Relaxed structures from a DFT study of an O vacancy holding one H in amorphous In-Zn oxide (In:Zn = 1:1)

They can include metastable forms and reference structures, such as a clean host or a free molecule. Learned potentials proposed many of the starting structures, and made any amorphous part.

A periodic cell (HIn36O89Zn36, charge +1), relaxed in HSE06:
162
Lattice="12.7836 0 0 0 12.7836 0 0 0 12.7836" pbc="T T T"
O 8.218 5.304 0.184
O 5.348 6.96 0.199
O 2.195 3.771 0.301
In 10.356 5.662 0.335
In 7.504 7.272 0.455
Zn 8.707 0.866 0.579
Zn 1.036 2.274 0.568
Zn 6.035 2.496 0.565
O 9.676 7.757 0.594
In 4.159 12.548 0.617
O 10.765 1.075 0.653
O 12.208 6.45 0.79
Zn 1.574 10.328 0.804
Zn 5.542 9.722 0.865
O 2.534 6.652 1.026
O 7.958 2.663 1.054
In 11.64 8.448 1.179
O 10.868 10.488 1.188
Zn 10.747 2.912 1.414
In 1.062 5.184 1.417
In 8.776 10.31 1.468
O 5.447 4.07 1.623
O 7.177 9.019 1.616
O 12.587 3.474 1.679
In 11.948 12.416 1.65
O 4.152 8.823 1.914
O 2.735 11.449 1.919
O 8.594 12.353 1.922
O 5.499 11.582 2.022
O 0.787 0.943 2.062
O 3.849 1.27 2.131
In 7.782 4.493 2.156
O 10.011 4.538 2.239
Zn 4.996 6.94 2.181
O 0.645 9.228 2.17
O 6.978 6.501 2.567
In 2.297 7.914 2.706
In 3.975 3.258 2.832
O 2.086 3.883 3.169
In 2.364 0.254 3.284
O 0.866 6.401 3.274
In 4.203 10.421 3.272
In 5.722 0.439 3.366
In 0.317 2.551 3.521
Zn 7.148 8.243 3.547
O 11.096 8.378 3.518
O 11.522 11.764 3.582
Zn 12.302 9.97 3.71
O 8.682 10.135 3.723
O 11.012 1.954 3.778
O 3.883 6.74 3.828
In 9.384 12.18 3.771
O 5.451 2.365 4.021
O 8.201 4.019 4.152
In 10.267 3.845 4.347
In 11.894 6.699 4.376
O 2.839 9.238 4.407
O 5.698 9.367 4.417
O 4.06 12.269 4.402
O 7.307 12.59 4.539
O 1.346 1.214 4.814
Zn 9.69 8.842 4.824
O 12.498 4.162 4.87
In 1.592 5.215 4.861
Zn 7.064 10.631 4.893
Zn 6.725 3.227 5.147
Zn 8.067 5.851 5.125
O 10.202 5.836 5.178
Zn 4.436 5.601 5.279
Zn 4.363 8.215 5.298
O 8.035 7.835 5.362
Zn 11.074 1.138 5.546
O 6.216 5.123 5.473
O 3.154 4.281 5.707
O -0.001 9.937 5.658
Zn 1.906 10.27 5.67
O 9.79 12.449 5.759
O 0.431 6.688 5.975
Zn 11.277 11.117 6.303
Zn 4.124 12.668 6.306
O 10.465 2.85 6.454
In 7.872 0.087 6.664
O 7.278 2.191 6.706
O 10.208 9.457 6.674
O 2.366 11.806 6.675
Zn 12.172 3.796 6.837
O 7.469 10.756 6.777
In 1.341 0.862 6.936
O 4.731 7.08 6.886
Zn 0.523 8.376 6.873
O 12.105 0.127 6.963
O 8.301 4.932 7.099
Zn 10.016 5.898 7.155
O 5.798 12.75 7.214
O 3.481 1.509 7.385
In 8.137 8.918 7.39
O 2.341 8.985 7.43
In 6.28 5.543 7.502
O 0.89 2.852 7.592
Zn 5.591 1.897 7.721
In 2.908 3.64 7.677
In 8.836 3.027 7.825
O 5.061 3.902 8.04
O 2.317 5.651 8.093
O 11.514 5.12 8.171
O 9.182 7.286 8.239
O 9.142 0.891 8.304
Zn 11.097 0.957 8.341
Zn 2.39 10.764 8.31
In 3.31 7.428 8.449
Zn 10.744 8.488 8.36
Zn 6.037 11.167 8.391
O 12.542 8.053 8.708
O 6.682 9.287 8.921
In 0.509 6.027 8.992
O 4.118 11.411 9.109
O 1.461 0.553 9.189
In 3.54 0.762 9.528
O 6.578 5.963 9.471
O 9.633 9.538 9.641
O 5.416 1.657 9.716
O 11.42 2.204 9.723
Zn 0.723 2.443 9.693
O 8.917 3.973 9.722
H 10.011 10.426 9.669
O 2.922 2.965 9.82
Zn 8.527 6.074 9.753
O 7.28 11.946 9.87
Zn 6.101 7.725 10.039
O 1.405 10.616 9.963
Zn 9.039 0.069 10.09
In 4.951 3.777 10.109
In 11.024 4.319 10.167
O 4.221 8.233 10.173
O 0.38 4.418 10.347
O 1.728 7.137 10.377
In 0.639 8.84 10.654
In 7.405 10.096 10.837
O 10.194 6.2 10.894
In 3.715 10.325 10.868
Zn 6.524 0.621 10.954
In 1.059 12.418 11.073
Zn 2.168 4.233 11.245
O 3.87 5.277 11.211
O 7.72 7.998 11.254
Zn 9.856 8.13 11.337
O 8.426 1.311 11.456
O 0.491 1.565 11.641
Zn 11.302 1.703 11.648
O 3.146 12.4 11.557
O 6.228 3.693 11.699
O 11.683 9.018 11.735
In 8.332 3.451 11.751
In 10.896 11.06 11.804
O 5.522 10.373 11.884
In 3.292 7.251 11.953
O 2.377 9.257 12.143
O 10.484 3.622 12.163
O 8.824 10.651 12.198
O 5.731 0.801 12.669
Zn 5.144 5.055 12.719
O 0.213 11.536 12.762

A periodic cell (HIn36O89Zn36, charge +1), relaxed in r2SCAN:
162
Lattice="12.7836 0 0 0 12.7836 0 0 0 12.7836" pbc="T T T"
O 8.228 5.296 0.234
O 5.37 7.109 0.209
O 2.37 3.631 0.444
In 10.408 5.554 0.387
Zn 8.673 0.804 0.495
In 7.622 7.291 0.525
O 10.739 1.054 0.55
Zn 1.047 2.199 0.551
Zn 6.083 2.544 0.558
O 9.741 7.675 0.581
In 4.355 12.312 0.574
Zn 5.423 9.269 0.663
Zn 1.5 10.303 0.805
O 12.223 6.36 0.928
O 7.998 2.658 1.052
O 2.547 6.609 1.071
O 10.751 10.401 1.339
In 11.628 8.345 1.371
Zn 10.72 2.788 1.525
O 5.465 4.179 1.531
In 1.079 5.16 1.508
In 8.576 10.508 1.544
O 12.597 3.428 1.58
O 7.14 9.045 1.62
In 11.819 12.392 1.614
O 2.76 11.351 1.858
O 0.728 0.86 1.988
O 3.777 1.179 2.013
O 4.147 8.729 2.003
O 8.706 12.52 2.035
In 7.814 4.462 2.206
Zn 4.988 6.843 2.224
O 0.614 9.286 2.242
O 5.623 11.625 2.196
In 3.772 3.241 2.3
O 10.038 4.456 2.306
O 6.976 6.494 2.576
In 2.278 7.936 2.751
In 2.316 0.174 3.199
O 2.057 3.958 3.189
In 4.267 10.403 3.279
In 5.631 0.562 3.378
O 0.855 6.46 3.365
In 0.353 2.634 3.48
Zn 7.098 8.236 3.561
O 11.094 8.367 3.566
O 11.573 11.817 3.62
O 11.072 1.91 3.703
O 8.609 10.204 3.749
O 5.317 2.546 3.827
O 3.872 6.649 3.87
Zn 12.299 9.978 3.851
In 9.332 12.246 3.917
O 8.202 3.988 4.222
O 3.991 12.301 4.403
In 10.266 3.723 4.482
In 11.841 6.656 4.464
O 2.873 9.201 4.452
O 5.691 9.322 4.466
O 7.243 12.671 4.578
O 1.146 1.094 4.741
Zn 9.647 8.892 4.787
O 12.49 4.21 4.868
Zn 4.473 5.152 4.878
Zn 6.973 10.689 4.893
Zn 11.78 0.505 4.983
In 1.601 5.327 4.986
Zn 6.609 3.223 5.054
Zn 8.089 5.832 5.19
O 10.172 5.794 5.297
O 8.001 7.809 5.332
Zn 4.377 8.081 5.323
O 6.201 5.151 5.476
O 3.098 4.216 5.724
Zn 1.907 10.208 5.719
O 12.751 9.979 5.751
O 9.862 12.431 5.856
O 0.363 6.72 6.097
Zn 4.142 12.639 6.314
In 7.863 0.134 6.633
O 7.194 2.286 6.632
O 10.442 2.954 6.564
O 10.101 9.367 6.618
O 2.383 11.809 6.661
Zn 12.171 3.877 6.84
O 7.403 10.774 6.777
Zn 11.228 11.092 6.766
O 12.199 0.24 6.86
In 1.398 0.903 6.95
Zn 0.383 8.441 6.995
O 4.809 7.308 7.052
O 5.793 0.014 7.241
O 8.243 5.224 7.216
Zn 10.062 6.157 7.263
In 8.087 8.87 7.291
O 3.487 1.543 7.385
In 6.138 5.702 7.498
O 2.243 9.022 7.506
O 0.884 2.916 7.602
Zn 5.564 1.945 7.701
In 8.698 3.234 7.731
In 2.905 3.688 7.728
Zn 11.006 1.345 7.846
O 5.057 3.954 8.032
O 2.322 5.706 8.053
O 9.081 1.065 8.153
O 11.512 5.171 8.198
Zn 2.366 10.826 8.316
O 9.281 7.501 8.443
H 11.441 10.749 8.413
Zn 6.035 11.155 8.385
In 3.294 7.508 8.52
Zn 10.73 9.04 8.572
O 12.449 8.071 8.831
In 0.512 6.047 9.004
O 6.816 9.343 8.979
O 4.138 11.428 9.1
O 1.483 0.585 9.179
O 6.531 6.027 9.528
In 3.571 0.792 9.56
O 11.383 2.162 9.639
Zn 0.68 2.447 9.649
O 5.468 1.695 9.72
O 8.878 3.994 9.696
Zn 8.504 6.066 9.661
Zn 8.73 0.461 9.84
O 2.962 2.984 9.865
O 7.238 11.985 9.869
O 1.465 10.639 10.014
In 4.989 3.835 10.103
In 11.025 4.284 10.122
Zn 6.152 7.83 10.114
O 1.809 7.154 10.331
O 4.261 8.316 10.263
O 9.919 9.682 10.3
O 0.429 4.406 10.394
In 0.664 8.839 10.65
In 7.824 10.165 10.737
O 10.155 6.086 10.928
In 3.671 10.366 10.876
Zn 6.441 0.59 11.008
In 1.082 12.462 11.062
Zn 2.212 4.153 11.336
O 3.867 5.285 11.277
Zn 10.02 7.944 11.303
O 8.426 1.373 11.426
O 7.669 8.16 11.385
O 0.475 1.603 11.608
Zn 11.298 1.789 11.613
O 3.144 12.498 11.552
In 8.357 3.5 11.748
O 6.264 3.734 11.691
In 3.259 7.251 11.973
O 11.89 8.773 11.982
In 10.836 10.619 11.993
O 10.504 3.598 12.145
O 2.328 9.247 12.187
O 5.273 10.627 12.171
O 8.801 11.199 12.308
Zn 5.308 5.193 12.638
O 12.736 11.509 12.578
O 5.845 0.807 12.762

A periodic cell (HIn36O89Zn36, charge +1), relaxed in HSE06:
162
Lattice="12.7836 0 0 0 12.7836 0 0 0 12.7836" pbc="T T T"
O 8.229 5.304 0.227
O 5.365 7.114 0.201
In 10.404 5.543 0.383
Zn 8.688 0.845 0.523
O 2.352 3.645 0.452
In 7.631 7.297 0.504
O 10.743 1.069 0.574
Zn 1.05 2.195 0.567
Zn 6.086 2.565 0.554
O 9.754 7.663 0.564
In 4.322 12.325 0.585
Zn 5.432 9.276 0.666
Zn 1.519 10.277 0.815
O 12.211 6.339 0.937
O 7.988 2.683 1.055
O 2.525 6.62 1.058
O 10.772 10.376 1.336
In 11.642 8.321 1.369
O 5.434 4.186 1.527
In 1.082 5.159 1.51
In 8.611 10.49 1.513
Zn 10.742 2.789 1.577
O 12.611 3.432 1.602
O 7.163 9.052 1.592
In 11.814 12.391 1.605
O 2.739 11.362 1.871
O 0.711 0.852 2
O 3.739 1.189 2.027
O 4.138 8.738 2.002
O 8.723 12.489 2.017
In 7.835 4.484 2.199
Zn 5.003 6.853 2.214
O 0.623 9.257 2.237
O 5.582 11.645 2.205
In 3.775 3.237 2.315
O 10.035 4.469 2.301
O 6.992 6.507 2.555
In 2.292 7.921 2.755
In 2.303 0.18 3.203
O 2.066 3.945 3.2
In 4.252 10.405 3.272
In 5.604 0.55 3.396
O 0.866 6.446 3.361
In 0.359 2.635 3.491
Zn 7.116 8.258 3.544
O 11.104 8.351 3.559
O 11.554 11.82 3.599
O 11.075 1.953 3.704
O 8.603 10.184 3.728
O 5.332 2.529 3.811
Zn 12.296 9.977 3.833
O 3.888 6.662 3.858
In 9.308 12.21 3.903
O 8.208 4.008 4.212
O 2.874 9.21 4.445
O 5.689 9.332 4.447
O 3.969 12.3 4.409
In 10.264 3.742 4.492
In 11.857 6.658 4.457
O 7.235 12.667 4.567
O 1.145 1.096 4.739
Zn 9.652 8.882 4.776
O 12.497 4.202 4.874
Zn 4.471 5.215 4.931
Zn 6.97 10.688 4.896
Zn 11.741 0.513 4.971
Zn 6.617 3.222 5.041
In 1.589 5.303 4.972
Zn 8.085 5.835 5.211
O 10.193 5.799 5.286
O 8.004 7.815 5.331
Zn 4.383 8.101 5.319
O 6.202 5.131 5.508
O 12.765 9.966 5.732
Zn 1.913 10.211 5.724
O 3.096 4.26 5.753
O 9.854 12.459 5.819
O 0.378 6.715 6.069
Zn 4.127 12.646 6.324
In 7.861 0.141 6.613
O 7.183 2.286 6.639
O 10.435 2.967 6.569
O 10.111 9.38 6.6
O 2.371 11.813 6.678
O 12.19 0.251 6.848
Zn 12.174 3.876 6.848
O 7.429 10.784 6.767
Zn 11.252 11.091 6.754
In 1.384 0.9 6.949
O 4.783 7.264 7.037
Zn 0.409 8.423 6.986
O 5.798 0.005 7.233
O 8.251 5.217 7.223
Zn 10.077 6.146 7.256
In 8.117 8.885 7.276
O 3.476 1.544 7.393
In 6.135 5.683 7.52
O 2.258 9.014 7.51
O 0.891 2.905 7.599
Zn 5.558 1.933 7.718
In 8.692 3.23 7.723
In 2.898 3.689 7.738
Zn 10.992 1.343 7.849
O 9.065 1.059 8.146
O 5.045 3.953 8.077
O 2.314 5.697 8.098
O 11.529 5.173 8.208
Zn 2.366 10.816 8.326
O 9.299 7.511 8.413
H 11.458 10.752 8.414
Zn 6.052 11.169 8.4
In 3.294 7.495 8.515
Zn 10.759 9.029 8.554
O 12.478 8.06 8.831
In 0.514 6.041 9.039
O 6.856 9.357 8.96
O 4.133 11.423 9.114
O 1.472 0.575 9.18
O 6.559 6.077 9.502
In 3.547 0.775 9.559
O 11.378 2.162 9.644
Zn 0.67 2.439 9.649
Zn 8.517 6.071 9.631
O 5.436 1.664 9.734
O 8.88 3.978 9.686
Zn 8.701 0.485 9.843
O 2.939 2.97 9.87
O 7.246 11.973 9.9
O 1.454 10.639 10.024
In 4.947 3.78 10.131
In 11.014 4.274 10.111
Zn 6.152 7.863 10.101
O 4.248 8.32 10.247
O 9.967 9.655 10.302
O 0.409 4.403 10.404
O 1.805 7.147 10.353
In 0.683 8.835 10.648
In 7.9 10.151 10.697
O 10.154 6.072 10.912
In 3.659 10.371 10.884
Zn 6.423 0.568 11.039
In 1.077 12.462 11.063
Zn 2.198 4.154 11.343
O 3.862 5.276 11.274
Zn 10.079 7.922 11.307
O 8.397 1.382 11.44
O 7.642 8.196 11.394
O 3.12 12.504 11.55
O 0.477 1.594 11.618
Zn 11.316 1.819 11.64
In 8.353 3.506 11.74
O 6.266 3.746 11.673
In 3.259 7.248 11.97
O 11.925 8.76 11.988
In 10.864 10.591 11.998
O 10.49 3.608 12.134
O 2.331 9.242 12.177
O 5.199 10.654 12.212
O 8.849 11.163 12.287
Zn 5.303 5.196 12.631
O 12.712 11.524 12.561
O 5.781 0.836 12.767

A periodic cell (HIn36O89Zn36, charge +1), relaxed in r2SCAN:
162
Lattice="12.7836 0 0 0 12.7836 0 0 0 12.7836" pbc="T T T"
O 0.269 11.499 0.011
O 5.369 7.087 0.25
O 8.229 5.295 0.271
In 10.393 5.618 0.45
Zn 8.615 0.758 0.463
Zn 6.066 2.493 0.509
O 2.335 3.646 0.464
In 4.481 12.303 0.539
Zn 0.994 2.226 0.562
In 7.608 7.287 0.573
O 9.715 7.712 0.633
O 10.722 1.064 0.674
Zn 5.46 9.261 0.715
O 12.227 6.46 0.895
Zn 1.604 10.328 0.857
O 7.985 2.639 1.043
O 2.565 6.591 1.108
In 11.617 8.505 1.249
O 10.739 10.51 1.187
Zn 10.695 2.835 1.481
O 5.479 4.13 1.512
In 1.047 5.194 1.517
O 12.572 3.467 1.625
In 8.615 10.525 1.597
In 11.883 12.338 1.553
O 7.167 9.031 1.714
O 2.883 11.362 1.888
O 3.89 1.208 1.959
O 4.171 8.725 2.038
O 0.749 0.918 2.068
O 8.593 12.567 2.063
In 7.774 4.422 2.216
Zn 4.979 6.826 2.25
O 0.643 9.258 2.245
O 5.687 11.64 2.211
In 3.769 3.263 2.3
O 10.03 4.459 2.344
O 6.964 6.457 2.627
In 2.292 7.922 2.777
In 2.417 0.22 3.149
O 2.056 3.962 3.204
In 4.319 10.413 3.302
In 5.691 0.592 3.393
O 0.832 6.447 3.384
In 0.356 2.645 3.497
Zn 7.092 8.2 3.603
O 11.05 8.402 3.574
O 11.585 11.745 3.587
O 11.065 1.789 3.837
Zn 12.345 9.914 3.801
O 8.729 10.349 3.819
O 5.297 2.567 3.893
O 3.873 6.628 3.899
In 9.373 12.478 3.906
O 8.186 3.916 4.217
In 11.791 6.675 4.427
O 4.03 12.331 4.405
In 10.258 3.688 4.462
O 2.907 9.196 4.464
O 5.735 9.338 4.504
O 7.266 12.741 4.647
Zn 12.203 0.329 4.773
O 1.25 1.101 4.775
Zn 9.656 8.963 4.845
O 12.475 4.145 4.916
Zn 4.446 5.082 4.878
Zn 7.052 10.73 4.856
In 1.554 5.317 5.013
Zn 6.626 3.194 5.127
Zn 8.079 5.805 5.162
O 10.151 5.754 5.267
Zn 4.406 8.064 5.327
O 8.067 7.829 5.354
O 6.188 5.15 5.452
O 12.769 9.92 5.718
Zn 1.936 10.174 5.738
O 3.05 4.207 5.751
O 9.749 12.432 5.922
O 0.291 6.698 6.093
Zn 4.106 12.655 6.309
Zn 11.222 11.023 6.462
O 10.373 2.959 6.561
O 7.195 2.236 6.722
O 2.373 11.778 6.689
O 12.222 12.773 6.742
In 7.775 0.093 6.774
O 10.152 9.449 6.796
O 7.358 10.746 6.781
Zn 12.137 3.822 6.896
Zn 10.656 1.08 6.951
Zn 0.373 8.4 6.996
In 1.37 0.847 7.051
O 4.816 7.29 7.064
O 8.207 5.094 7.165
Zn 9.993 6.008 7.244
In 8.029 8.873 7.332
O 5.725 12.771 7.293
O 3.451 1.523 7.423
In 6.144 5.672 7.485
O 2.226 8.989 7.505
Zn 5.508 1.939 7.717
O 0.838 2.85 7.654
In 2.867 3.663 7.747
In 8.672 3.172 7.871
O 5.017 3.949 8.013
O 2.286 5.695 8.063
O 11.487 5.15 8.234
O 9.203 1.05 8.306
Zn 2.39 10.781 8.342
O 9.143 7.367 8.361
Zn 6 11.121 8.418
In 3.287 7.483 8.519
Zn 10.588 8.706 8.674
O 12.417 8.103 8.828
In 0.489 6.058 9.018
O 6.717 9.291 8.992
O 4.132 11.398 9.14
O 1.48 0.566 9.24
H 10.673 1.843 9.224
O 6.487 5.951 9.537
In 3.587 0.764 9.63
O 5.463 1.716 9.72
Zn 0.731 2.441 9.718
O 11.352 2.261 9.782
O 8.909 4.051 9.764
Zn 8.457 6.1 9.792
O 7.366 11.971 9.77
O 2.949 2.983 9.887
Zn 9.172 0.056 10.01
O 1.473 10.617 10.03
In 5.004 3.863 10.09
Zn 6.097 7.757 10.126
In 11.034 4.4 10.245
O 9.737 9.63 10.165
O 4.223 8.271 10.269
O 0.424 4.402 10.408
O 1.744 7.155 10.362
In 0.628 8.858 10.715
In 7.652 10.124 10.789
Zn 6.646 0.65 10.858
In 3.66 10.334 10.91
O 10.149 6.191 10.974
In 1.061 12.432 11.128
O 3.872 5.284 11.291
O 8.551 1.351 11.367
Zn 2.222 4.158 11.361
O 7.63 8.057 11.383
Zn 9.949 8.072 11.396
O 0.428 1.606 11.627
O 3.174 12.475 11.574
Zn 11.219 1.655 11.688
O 6.28 3.729 11.68
In 10.712 10.985 11.657
In 8.378 3.468 11.787
O 11.758 8.997 11.896
In 3.242 7.232 11.995
O 5.344 10.541 12.131
O 10.52 3.634 12.216
O 2.35 9.206 12.221
O 8.607 11.097 12.353
O 5.961 0.763 12.635
Zn 5.342 5.185 12.638

A periodic cell (HIn36O89Zn36, charge +1), relaxed in HSE06:
162
Lattice="12.7836 0 0 0 12.7836 0 0 0 12.7836" pbc="T T T"
O 0.275 11.52 0.03
O 5.37 7.098 0.235
O 8.232 5.305 0.264
In 10.391 5.616 0.444
Zn 8.656 0.822 0.515
Zn 6.07 2.518 0.507
O 2.329 3.654 0.469
In 7.614 7.294 0.541
Zn 1.005 2.219 0.577
O 9.726 7.708 0.622
In 4.432 12.315 0.559
O 10.735 1.085 0.697
Zn 5.459 9.267 0.723
O 12.219 6.451 0.892
Zn 1.597 10.324 0.859
O 7.975 2.668 1.049
O 2.554 6.602 1.094
In 11.634 8.49 1.242
O 10.77 10.487 1.205
Zn 10.738 2.852 1.517
O 5.454 4.144 1.508
In 1.054 5.204 1.51
In 8.655 10.482 1.547
O 12.6 3.487 1.634
In 11.872 12.339 1.556
O 7.182 9.029 1.678
O 2.852 11.367 1.917
O 3.835 1.213 1.984
O 4.163 8.725 2.048
O 8.642 12.509 2.035
O 0.728 0.919 2.087
In 7.797 4.45 2.21
Zn 4.99 6.833 2.241
O 0.647 9.237 2.244
O 5.638 11.662 2.233
In 3.768 3.257 2.292
O 10.033 4.481 2.337
O 6.974 6.467 2.607
In 2.3 7.916 2.775
In 2.39 0.22 3.164
O 2.079 3.96 3.213
In 4.295 10.413 3.3
In 5.643 0.58 3.418
O 0.844 6.439 3.371
In 0.377 2.668 3.503
Zn 7.111 8.222 3.579
O 11.066 8.383 3.582
O 11.559 11.754 3.588
O 11.11 1.873 3.815
Zn 12.341 9.914 3.787
O 8.696 10.292 3.798
O 5.315 2.552 3.875
O 3.877 6.628 3.89
In 9.326 12.375 3.899
O 8.2 3.94 4.206
In 11.817 6.67 4.427
O 3.998 12.325 4.422
In 10.265 3.713 4.466
O 2.902 9.198 4.462
O 5.724 9.332 4.483
O 7.247 12.718 4.631
Zn 12.168 0.376 4.746
O 1.238 1.107 4.776
Zn 9.663 8.936 4.838
O 12.495 4.165 4.922
Zn 4.451 5.116 4.905
Zn 7.025 10.714 4.867
In 1.563 5.312 4.993
Zn 6.644 3.189 5.11
Zn 8.078 5.803 5.183
O 10.174 5.762 5.26
Zn 4.405 8.067 5.32
O 8.064 7.827 5.353
O 6.19 5.126 5.482
O 12.782 9.918 5.707
Zn 1.943 10.181 5.744
O 3.051 4.248 5.781
O 9.734 12.458 5.89
O 0.325 6.704 6.064
Zn 4.086 12.661 6.327
Zn 11.244 11.035 6.442
O 10.372 2.97 6.559
O 12.208 0.01 6.718
In 7.764 0.099 6.745
O 7.187 2.232 6.729
O 2.355 11.783 6.71
O 10.16 9.466 6.774
O 7.383 10.752 6.778
Zn 12.146 3.826 6.896
Zn 10.636 1.084 6.951
Zn 0.408 8.388 6.986
In 1.355 0.845 7.053
O 4.799 7.253 7.053
O 8.213 5.086 7.173
Zn 10.006 5.989 7.241
In 8.051 8.877 7.308
O 5.729 12.76 7.286
O 3.439 1.522 7.436
In 6.137 5.647 7.503
O 2.248 8.985 7.511
Zn 5.506 1.921 7.746
O 0.845 2.843 7.652
In 2.864 3.661 7.755
In 8.671 3.169 7.862
O 5.009 3.939 8.057
O 2.289 5.687 8.113
O 11.506 5.151 8.243
O 9.189 1.053 8.301
O 9.161 7.376 8.326
Zn 2.394 10.774 8.355
Zn 6.009 11.135 8.441
In 3.293 7.472 8.512
Zn 10.625 8.688 8.624
O 12.45 8.084 8.82
O 6.75 9.293 8.964
In 0.497 6.05 9.05
O 1.46 0.558 9.239
H 10.665 1.845 9.235
O 4.126 11.394 9.161
O 6.511 5.993 9.51
In 3.554 0.75 9.642
O 5.429 1.679 9.743
Zn 0.722 2.436 9.718
O 11.341 2.263 9.788
O 8.913 4.04 9.756
Zn 8.466 6.115 9.772
O 7.365 11.955 9.804
O 2.928 2.973 9.894
Zn 9.148 0.089 10.024
O 1.456 10.617 10.037
In 4.964 3.806 10.12
Zn 6.089 7.779 10.113
O 9.812 9.602 10.134
In 11.026 4.394 10.241
O 4.207 8.278 10.255
O 0.406 4.4 10.418
O 1.732 7.145 10.394
In 0.641 8.853 10.714
In 7.774 10.081 10.701
Zn 6.617 0.616 10.908
In 3.632 10.346 10.926
O 10.157 6.182 10.962
In 1.036 12.431 11.129
O 3.869 5.279 11.286
O 8.516 1.356 11.399
Zn 2.211 4.162 11.367
O 7.633 8.059 11.36
Zn 10.01 8.061 11.397
O 0.432 1.605 11.635
In 10.748 10.988 11.639
O 3.132 12.491 11.571
Zn 11.236 1.667 11.705
O 6.287 3.743 11.663
In 8.377 3.475 11.779
O 11.788 9.005 11.902
In 3.24 7.234 11.988
O 10.508 3.643 12.212
O 2.339 9.199 12.215
O 5.226 10.585 12.207
O 8.659 11 12.314
Zn 5.336 5.192 12.629
O 5.879 0.793 12.652
